Relaxed crystal structures

CsNa6Hg4 (P-6m2), relaxed in r2SCAN:
{"group": "P-6m2", "cell": {"a": 8.932, "c": 5.067}, "sites": [["Cs", "1a", 0, 0, 0], ["Na", "3j", 0.5316, 0.4684, 0], ["Na", "3k", 0.2039, 0.7961, 0.5], ["Hg", "1c", "1/3", "2/3", 0], ["Hg", "3k", 0.7847, 0.2153, 0.5]]}

CsNa6Hg4 (P4/mmm), relaxed in r2SCAN:
{"group": "P4/mmm", "cell": {"a": 8.534, "c": 5.656}, "sites": [["Cs", "1a", 0, 0, 0], ["Na", "2f", 0, 0.5, 0], ["Na", "4o", 0.2261, 0.5, 0.5], ["Hg", "4j", 0.3291, 0.3291, 0]]}

La3Hg13 (Amm2), relaxed in r2SCAN:
{"group": "Amm2", "cell": {"a": 10.086, "b": 7.185, "c": 11.483}, "sites": [["La", "2a", 0, 0, 0], ["La", "4c", 0.25, 0, 0.3301], ["Hg", "2a", 0, 0, 0.5142], ["Hg", "2b", 0.5, 0, 0.1305], ["Hg", "2b", 0.5, 0, 0.538], ["Hg", "4c", 0.2425, 0, 0.81], ["Hg", "4d", 0, 0.2505, 0.2479], ["Hg", "4e", 0.5, 0.2059, 0.832], ["Hg", "8f", 0.2623, 0.2456, 0.0726]]}

La3Hg13 (Amm2), relaxed in PBEsol:
{"group": "Amm2", "cell": {"a": 9.947, "b": 7.059, "c": 11.264}, "sites": [["La", "2a", 0, 0, 0], ["La", "4c", 0.2492, 0, 0.3335], ["Hg", "2a", 0, 0, 0.5172], ["Hg", "2b", 0.5, 0, 0.1362], ["Hg", "2b", 0.5, 0, 0.5446], ["Hg", "4c", 0.2436, 0, 0.8113], ["Hg", "4d", 0, 0.2508, 0.2485], ["Hg", "4e", 0.5, 0.2073, 0.8388], ["Hg", "8f", 0.2627, 0.2436, 0.0757]]}

Ti5Tl (Cmmm), relaxed in r2SCAN:
{"group": "Cmmm", "cell": {"a": 4.112, "b": 12.819, "c": 4.126}, "sites": [["Ti", "2a", 0, 0, 0], ["Ti", "4i", 0, 0.3255, 0], ["Ti", "4j", 0, 0.1737, 0.5], ["Tl", "2c", 0.5, 0, 0.5]]}

Ti5Tl (R32), relaxed in r2SCAN:
{"group": "R32", "cell": {"a": 5.138, "c": 14.187}, "sites": [["Tl", "3a", 0, 0, 0], ["Ti", "6c", 0, 0, 0.3422], ["Ti", "9e", 0.3793, 0, 0.5]]}

Ni7ZnAs2 (I4/mmm), relaxed in r2SCAN:
{"group": "I4/mmm", "cell": {"a": 3.654, "c": 18.413}, "sites": [["Ni", "2a", 0, 0, 0], ["Ni", "4d", 0, 0.5, 0.25], ["Ni", "8g", 0, 0.5, 0.0925], ["Zn", "2b", 0, 0, 0.5], ["As", "4e", 0, 0, 0.1694]]}
